Relaxed structures from a DFT study of Zr(NEtMe)4 adsorbed on a free monolayer of WSe2

They can include metastable forms and reference structures, such as a clean host or a free molecule. Learned potentials proposed many of the starting structures, and made any amorphous part.

A slab (C12H32N4Se32W16Zr), relaxed in r2SCAN+rVV10 with the first atom held:
97
Lattice="13.1999 0 0 -6.5999 11.4314 0 0 0 27" pbc="T T F"
Se 1.65 0.953 5
Se 4.957 0.953 4.999
Se 8.256 0.953 5.006
Se 11.554 0.954 5.008
Se 0.005 3.811 5.004
Se 3.305 3.811 4.997
Se 6.607 3.812 5.002
Se 9.906 3.811 5.006
Se -1.644 6.668 5.003
Se 1.655 6.672 5.003
Se 4.954 6.67 5.003
Se 8.253 6.668 5.002
Se -3.296 9.528 5.001
Se 0.006 9.528 5.005
Se 3.304 9.529 5.007
Se 6.602 9.527 5.004
W 0.007 1.907 6.671
W 3.304 1.903 6.66
W 6.604 1.907 6.667
W 9.904 1.908 6.671
W -1.644 4.765 6.67
W 1.658 4.765 6.664
W 4.955 4.763 6.665
W 8.256 4.765 6.668
W -3.296 7.619 6.664
W 0.004 7.623 6.668
W 3.305 7.623 6.67
W 6.605 7.621 6.668
W -4.949 10.482 6.666
W -1.644 10.482 6.666
W 1.654 10.481 6.672
W 4.955 10.479 6.671
Se 1.659 0.956 8.336
Se 4.952 0.958 8.331
Se 8.252 0.956 8.337
Se 11.554 0.955 8.333
Se 0.012 3.815 8.332
Se 3.305 3.803 8.324
Se 6.604 3.813 8.331
Se 9.906 3.812 8.337
Se -1.646 6.671 8.335
Se 1.655 6.669 8.332
Se 4.955 6.666 8.334
Se 8.255 6.67 8.334
Se -3.298 9.526 8.319
Se 0.002 9.528 8.336
Se 3.305 9.527 8.337
Se 6.606 9.526 8.335
H 4.766 4.497 10.687
H 2.344 4.932 10.765
H 12.954 0.171 10.86
H -3.353 11.043 10.893
H -1.654 10.626 10.974
H -3.12 8.604 11.149
H -0.662 3.171 11.168
H 5.735 2.232 11.256
H 11.446 1.803 11.388
H -5.424 10.765 11.465
C -2.578 10.664 11.581
H 6.801 3.565 11.728
C 4.708 4.083 11.71
C 2.362 4.511 11.784
C -6.253 11.411 11.767
C -1.204 2.586 11.914
C 5.836 3.093 11.922
N 3.399 3.511 11.939
H 1.371 4.086 11.97
C -2.955 9.249 12.015
N 0.833 1.192 12.387
H 11.264 3.237 12.398
H 4.852 4.951 12.378
H 2.502 5.356 12.477
H 6.31 10.829 12.453
H -2.162 8.798 12.614
H -3.867 9.264 12.616
N 4.17 0.175 12.671
Zr 2.811 1.716 12.797
C -0.241 2 12.946
H -0.348 11.367 12.946
H 5.843 2.721 12.951
H 0.204 2.82 13.524
C -1.289 11.342 13.519
H 12.379 1.402 13.67
H -1.344 10.364 14.014
H 5.377 0.669 14.302
H 3.761 4.195 14.651
N 2.927 2.289 14.76
H 2.362 0.315 15.107
C 3.37 3.505 15.4
C 2.543 1.234 15.685
H 0.45 1.747 15.878
H 2.567 4.024 15.941
H 4.173 3.304 16.128
H 3.388 1.001 16.356
C 1.303 1.534 16.523
H 1.053 0.68 17.157
H 1.462 2.394 17.175

A slab (C12H32N4Se32W16Zr), relaxed in r2SCAN+rVV10 with the first atom held:
97
Lattice="13.1999 0 0 -6.5999 11.4314 0 0 0 27" pbc="T T F"
Se 1.65 0.953 5
Se 4.946 0.954 4.994
Se 8.251 0.952 4.992
Se 11.55 0.952 4.998
Se 0.003 3.812 4.997
Se 3.299 3.814 5
Se 6.597 3.817 4.991
Se 9.902 3.812 4.991
Se -1.648 6.673 4.997
Se 1.649 6.673 5.003
Se 4.947 6.672 5.003
Se 8.247 6.673 4.995
Se -3.3 9.529 5
Se -0.002 9.53 5.003
Se 3.299 9.528 5.003
Se 6.598 9.528 5.002
W -0.002 1.907 6.662
W 3.3 1.908 6.662
W 6.6 1.909 6.65
W 9.898 1.907 6.658
W -1.648 4.766 6.657
W 1.649 4.766 6.665
W 4.95 4.765 6.665
W 8.25 4.766 6.655
W -3.301 7.62 6.66
W -0.001 7.625 6.667
W 3.298 7.624 6.668
W 6.599 7.622 6.666
W -4.952 10.479 6.665
W -1.651 10.485 6.666
W 1.648 10.483 6.665
W 4.949 10.482 6.667
Se 1.649 0.954 8.327
Se 4.956 0.967 8.323
Se 8.243 0.961 8.323
Se 11.546 0.958 8.329
Se -0.003 3.813 8.328
Se 3.298 3.811 8.329
Se 6.607 3.807 8.32
Se 9.901 3.814 8.315
Se -1.653 6.668 8.328
Se 1.648 6.67 8.332
Se 4.949 6.669 8.331
Se 8.25 6.666 8.328
Se -3.302 9.522 8.325
Se -0.002 9.533 8.333
Se 3.297 9.531 8.333
Se 6.599 9.528 8.332
H -2.712 11.086 10.648
H 9.549 2.131 10.734
H 4.989 3.797 10.909
H 2.837 1.718 11.078
H 8.195 4.24 11.064
H 5.781 5.362 11.134
H 1.829 11.263 11.133
H -1.051 10.852 11.153
H 9.897 4.454 11.5
C -2.049 11.111 11.528
C 5.136 4.616 11.626
C 9.182 2.433 11.732
C 8.975 3.935 11.767
H 4.15 5.079 11.776
H -2.553 9.061 12.024
C 8.217 0.268 12.121
N 4.57 1.023 12.074
C 3.249 1.624 12.096
N 7.985 1.697 12.065
H 9.991 2.158 12.432
H 3.285 2.628 12.529
C -2.507 10.037 12.513
H 0.734 11.171 12.515
H 2.525 1.048 12.69
H 9.056 0.015 12.787
N 5.731 4.114 12.846
H 8.67 4.265 12.763
Zr 6.144 2.103 12.898
H -3.499 10.257 12.91
H 6.632 5.935 13.357
H -1.813 9.969 13.354
H 4.163 6.272 13.726
C 6.025 5.142 13.825
C 4.789 5.769 14.464
H 6.643 4.696 14.611
H 3.885 0.654 14.693
H 8.534 1.937 14.668
N 6.456 1.686 14.906
H 3.819 2.385 15.048
H 4.187 5.002 14.957
H 5.077 6.511 15.212
C 7.805 1.69 15.443
C 4.062 1.403 15.465
H 8.08 0.71 15.863
C 5.5 1.363 15.946
H 3.374 1.214 16.291
H 7.913 2.427 16.254
H 5.718 0.367 16.369
H 5.622 2.072 16.783

A slab (C12H32N4Se32W16Zr), relaxed in r2SCAN+rVV10 with the first atom held:
97
Lattice="13.1999 0 0 -6.5999 11.4314 0 0 0 27" pbc="T T F"
Se 1.65 0.953 5
Se 4.952 0.953 5.001
Se 8.253 0.952 5.004
Se 11.551 0.954 5.005
Se 0.002 3.811 5.004
Se 3.298 3.813 4.999
Se 6.604 3.811 4.999
Se 9.902 3.809 5.004
Se -1.647 6.669 5.005
Se 1.649 6.669 5.002
Se 4.952 6.669 4.997
Se 8.256 6.669 5.001
Se -3.296 9.528 5.005
Se 0.001 9.527 5.006
Se 3.3 9.527 5.002
Se 6.601 9.529 5
W 0.002 1.905 6.669
W 3.299 1.908 6.662
W 6.603 1.907 6.665
W 9.901 1.905 6.67
W -1.648 4.762 6.667
W 1.651 4.766 6.669
W 4.952 4.762 6.661
W 8.252 4.764 6.667
W -3.297 7.622 6.669
W 0.002 7.622 6.67
W 3.301 7.62 6.664
W 6.604 7.623 6.66
W -4.95 10.481 6.666
W -1.647 10.481 6.671
W 1.651 10.479 6.669
W 4.952 10.479 6.667
Se 1.654 0.954 8.332
Se 4.949 0.962 8.325
Se 8.25 0.954 8.335
Se 11.552 0.952 8.334
Se 0.002 3.812 8.334
Se 3.303 3.812 8.331
Se 6.6 3.812 8.33
Se 9.901 3.811 8.333
Se -1.648 6.664 8.331
Se 1.653 6.672 8.338
Se 4.957 6.667 8.318
Se 8.25 6.67 8.331
Se -3.301 9.529 8.332
Se 0.004 9.526 8.338
Se 3.302 9.522 8.328
Se 6.601 9.525 8.332
H -1.73 8.668 10.726
H 3.511 6.024 10.751
H 4.244 8.421 11.034
H 1.863 10.427 11.03
H -2.066 10.86 11.034
H -0.372 11.362 11.031
H 3.525 10.993 11.225
H 1.074 5.399 11.256
H 5.548 7.272 11.375
H -1.1 7.209 11.475
C 3.571 6.493 11.749
C 4.574 7.631 11.714
C -1.473 8.212 11.693
C 2.548 10.917 11.733
C -1.255 11.237 11.66
H 8.773 0.51 11.878
H 5.045 0.79 12.028
C 1.334 5.801 12.25
N 2.258 6.914 12.173
H -2.414 8.109 12.259
H 3.943 5.697 12.42
N -0.491 8.971 12.427
H 0.387 6.103 12.724
H 4.699 8.08 12.702
C -0.962 10.292 12.821
H 1.735 4.971 12.852
N 2.646 10.154 12.96
Zr 1.397 8.527 13.133
H -1.866 10.196 13.446
H 4.599 10.784 13.376
H -0.199 10.756 13.465
H 9.726 1.355 13.793
C 3.63 10.669 13.89
C 9.844 0.566 14.537
H 3.364 7.47 14.722
H 3.782 9.925 14.68
H -1.369 8.09 14.944
H 8.9 0.461 15.077
N 1.359 8.001 15.131
H 10.611 0.888 15.243
C 2.634 7.437 15.541
H -0.822 9.612 15.652
H 2.543 6.383 15.845
C -0.943 8.543 15.842
C 0.386 7.907 16.197
H 3.071 7.988 16.387
H 0.228 6.849 16.47
H -1.656 8.424 16.66
H 0.787 8.389 17.105

A slab (C12H32N4Se32W16Zr), relaxed in r2SCAN+rVV10 with the first atom held:
97
Lattice="13.1999 0 0 -6.5999 11.4314 0 0 0 27" pbc="T T F"
Se 1.65 0.953 5
Se 4.949 0.948 5.006
Se 8.248 0.948 5.006
Se 11.549 0.949 5.002
Se -0.001 3.807 5.005
Se 3.3 3.805 5.006
Se 6.6 3.804 5.006
Se 9.899 3.805 5.005
Se -1.65 6.663 5.003
Se 1.648 6.662 5.004
Se 4.949 6.663 5.003
Se 8.247 6.661 5.002
Se -3.301 9.522 4.997
Se -0.003 9.521 5.004
Se 3.296 9.519 5.001
Se 6.597 9.52 4.998
W 0.002 1.9 6.668
W 3.298 1.899 6.67
W 6.599 1.899 6.672
W 9.899 1.9 6.668
W -1.653 4.759 6.668
W 1.65 4.758 6.67
W 4.951 4.759 6.669
W 8.249 4.757 6.67
W -3.303 7.617 6.663
W -0.002 7.615 6.669
W 3.298 7.614 6.667
W 6.6 7.617 6.666
W -4.953 10.477 6.66
W -1.654 10.473 6.668
W 1.648 10.473 6.668
W 4.947 10.472 6.663
Se 1.649 0.942 8.339
Se 4.947 0.945 8.337
Se 8.251 0.946 8.336
Se 11.552 0.944 8.325
Se -0.003 3.807 8.332
Se 3.303 3.805 8.331
Se 6.599 3.806 8.336
Se 9.9 3.805 8.336
Se -1.655 6.667 8.334
Se 1.649 6.663 8.335
Se 4.951 6.666 8.334
Se 8.25 6.666 8.332
Se -3.312 9.522 8.323
Se -0.003 9.521 8.333
Se 3.298 9.519 8.329
Se 6.602 9.526 8.327
H -1.948 9.884 10.717
H 4.386 10.928 10.784
H -3.501 8.094 10.904
H -1.249 2.458 11.006
H 0.955 2.608 10.993
H 7.244 8.425 11.064
H 2.454 3.516 11.186
H 5.413 9.567 11.224
H 10.432 1.635 11.367
H 4.301 0.016 11.464
C -2.404 10.369 11.594
C 4.977 10.492 11.602
C 1.7 2.924 11.728
N -3.796 9.997 11.744
C 11.308 2.107 11.815
C -3.935 8.556 11.809
C 7.816 8.127 11.946
H 7.734 7.043 12.045
N 6.004 11.385 12.08
N 2.301 1.771 12.36
H 10.964 2.976 12.382
H 1.196 3.605 12.431
H 4.269 10.229 12.404
H -1.796 10.062 12.464
Zr -5.181 11.344 12.536
H 4.192 2.648 12.586
C 12.053 1.139 12.73
H -3.345 8.155 12.653
H 7.35 8.57 12.835
H -0.325 1.692 13.22
C 3.449 2.098 13.188
H 11.375 0.836 13.546
H 3.941 1.165 13.491
H 2.68 3.868 14.201
C 3.114 2.897 14.445
H -3.043 10.499 14.37
N -5.08 10.888 14.549
H 4.013 3.075 15.04
H -4.17 8.329 14.964
H 12.764 0.01 15.07
H 2.397 2.341 15.055
C -3.824 10.459 15.138
C -6.146 11 15.523
C -3.847 9.047 15.722
H 6.753 10.029 15.939
H -3.518 11.168 15.927
H -2.85 8.761 16.065
H 0.749 0.208 16.37
H -4.524 8.971 16.573
